Relaxed structures: Fm-3m Pt(100) on Fm-3m CaSe(100)

9 cells of Pt(100) on 4 of CaSe(100), with [01-1] along [011]; the film is strained by +0.3% and +0.3% in the plane and −0.4% along its normal. The learned potential PET-MAD placed the film on the substrate, for up to three pairs of terminations. DFT then relaxed up to 6 Å on each side of the interface, with the rest of the substrate held and the rest of the film rigid, and the same atoms of each slab alone.

The interface (Ca28Pt54Se28), relaxed in r2SCAN+rVV10:
110
Lattice="8.3727 0 0 0 8.3727 0 0 0 43.2" pbc="T T F"
Se 2.094 2.092 6.595
Se 6.28 2.092 6.595
Se 2.094 6.279 6.595
Se 6.28 6.279 6.595
Ca 0.001 4.185 6.707
Ca 4.187 4.185 6.707
Ca 0.001 8.372 6.707
Ca 4.187 8.372 6.707
Se 4.185 -0.001 9.602
Se 8.371 -0.001 9.602
Ca 2.094 2.093 9.561
Ca 6.28 2.093 9.561
Se 4.185 4.186 9.602
Se 8.371 4.186 9.602
Ca 2.094 6.279 9.561
Ca 6.28 6.279 9.561
Ca 0 0 12.54
Ca 4.186 0 12.54
Se 2.093 2.093 12.54
Se 6.279 2.093 12.54
Ca 0 4.186 12.54
Ca 4.186 4.186 12.54
Se 2.093 6.279 12.54
Se 6.279 6.279 12.54
Se 0 0 15.5
Se 4.186 0 15.5
Ca 2.093 2.093 15.5
Ca 6.279 2.093 15.5
Se 0 4.186 15.5
Se 4.186 4.186 15.5
Ca 2.093 6.279 15.5
Ca 6.279 6.279 15.5
Ca 0 0 18.46
Ca 4.186 0 18.46
Se 2.093 2.093 18.46
Se 6.279 2.093 18.46
Ca 0 4.186 18.46
Ca 4.186 4.186 18.46
Se 2.093 6.279 18.46
Se 6.279 6.279 18.46
Ca 2.101 2.096 21.392
Ca 6.274 2.096 21.392
Se 0.001 4.183 21.416
Se 4.188 4.183 21.363
Ca 2.101 6.27 21.393
Ca 6.274 6.27 21.393
Se 4.188 8.37 21.416
Se 0.001 8.369 21.451
Se 2.101 2.094 24.323
Se 6.276 2.094 24.323
Ca 4.189 4.179 24.303
Se 2.103 6.267 24.326
Se 6.274 6.267 24.326
Ca 0.002 4.181 24.424
Ca 4.189 8.369 24.423
Ca 0.002 8.367 24.468
Pt 2.742 2.721 26.623
Pt 5.637 2.723 26.623
Pt 2.739 5.619 26.623
Pt 5.638 5.62 26.623
Pt 0.003 2.777 27.072
Pt 0.002 5.562 27.074
Pt 2.797 8.357 27.073
Pt 5.582 8.357 27.073
Pt 0.003 8.356 27.227
Pt 4.189 4.172 28.487
Pt 4.189 1.489 28.863
Pt 1.507 4.17 28.864
Pt 6.871 4.17 28.864
Pt 4.189 6.853 28.865
Pt 1.455 1.436 28.971
Pt 6.924 1.436 28.971
Pt 1.455 6.904 28.972
Pt 6.923 6.904 28.971
Pt 0.003 2.8 30.837
Pt 2.824 2.804 30.837
Pt 5.555 2.804 30.837
Pt 0.003 5.539 30.838
Pt 2.824 5.535 30.837
Pt 5.555 5.535 30.837
Pt 2.82 8.357 30.837
Pt 5.559 8.357 30.837
Pt 0.003 8.356 30.865
Pt 1.399 1.379 32.766
Pt 4.189 1.379 32.766
Pt 6.98 1.379 32.766
Pt 1.399 4.17 32.766
Pt 4.189 4.17 32.766
Pt 6.98 4.17 32.766
Pt 1.399 6.961 32.766
Pt 4.189 6.961 32.766
Pt 6.98 6.961 32.766
Pt 0.004 2.774 34.718
Pt 2.795 2.774 34.718
Pt 5.586 2.774 34.718
Pt 0.004 5.565 34.718
Pt 2.795 5.565 34.718
Pt 5.586 5.565 34.718
Pt 0.004 8.356 34.718
Pt 2.795 8.356 34.718
Pt 5.586 8.356 34.718
Pt 1.4 1.381 36.621
Pt 4.191 1.381 36.621
Pt 6.982 1.381 36.621
Pt 1.4 4.172 36.621
Pt 4.191 4.172 36.621
Pt 6.982 4.172 36.621
Pt 1.4 6.963 36.621
Pt 4.191 6.963 36.621
Pt 6.982 6.963 36.621

The strained slab of Fm-3m Pt(100) alone (Pt54), relaxed in r2SCAN+rVV10:
54
Lattice="8.3727 0 0 0 8.3727 0 0 0 23.04" pbc="T T F"
Pt 0.005 2.771 6.704
Pt 2.795 2.772 6.703
Pt 5.587 2.771 6.704
Pt 0.004 5.562 6.704
Pt 2.795 5.562 6.704
Pt 5.587 5.562 6.704
Pt 0.004 8.353 6.704
Pt 2.796 8.353 6.704
Pt 5.587 8.353 6.704
Pt 1.4 1.376 8.62
Pt 4.191 1.376 8.62
Pt 6.982 1.376 8.621
Pt 1.4 4.167 8.621
Pt 4.191 4.167 8.62
Pt 6.982 4.167 8.621
Pt 1.4 6.958 8.62
Pt 4.191 6.958 8.62
Pt 6.982 6.958 8.621
Pt 0.005 2.771 10.56
Pt 2.796 2.771 10.56
Pt 5.586 2.771 10.56
Pt 0.005 5.562 10.56
Pt 2.796 5.562 10.56
Pt 5.586 5.562 10.56
Pt 0.005 8.352 10.56
Pt 2.796 8.352 10.56
Pt 5.586 8.352 10.56
Pt 1.4 1.375 12.493
Pt 4.191 1.375 12.493
Pt 6.982 1.375 12.493
Pt 1.4 4.166 12.493
Pt 4.191 4.166 12.493
Pt 6.982 4.166 12.493
Pt 1.4 6.957 12.493
Pt 4.191 6.957 12.493
Pt 6.982 6.957 12.493
Pt 0.006 2.77 14.445
Pt 2.797 2.77 14.445
Pt 5.588 2.77 14.445
Pt 0.006 5.561 14.445
Pt 2.797 5.561 14.445
Pt 5.588 5.561 14.445
Pt 0.006 8.352 14.445
Pt 2.797 8.352 14.445
Pt 5.588 8.352 14.445
Pt 1.402 1.377 16.349
Pt 4.193 1.377 16.349
Pt 6.984 1.377 16.349
Pt 1.402 4.168 16.349
Pt 4.193 4.168 16.349
Pt 6.984 4.168 16.349
Pt 1.402 6.958 16.349
Pt 4.193 6.958 16.349
Pt 6.984 6.958 16.349
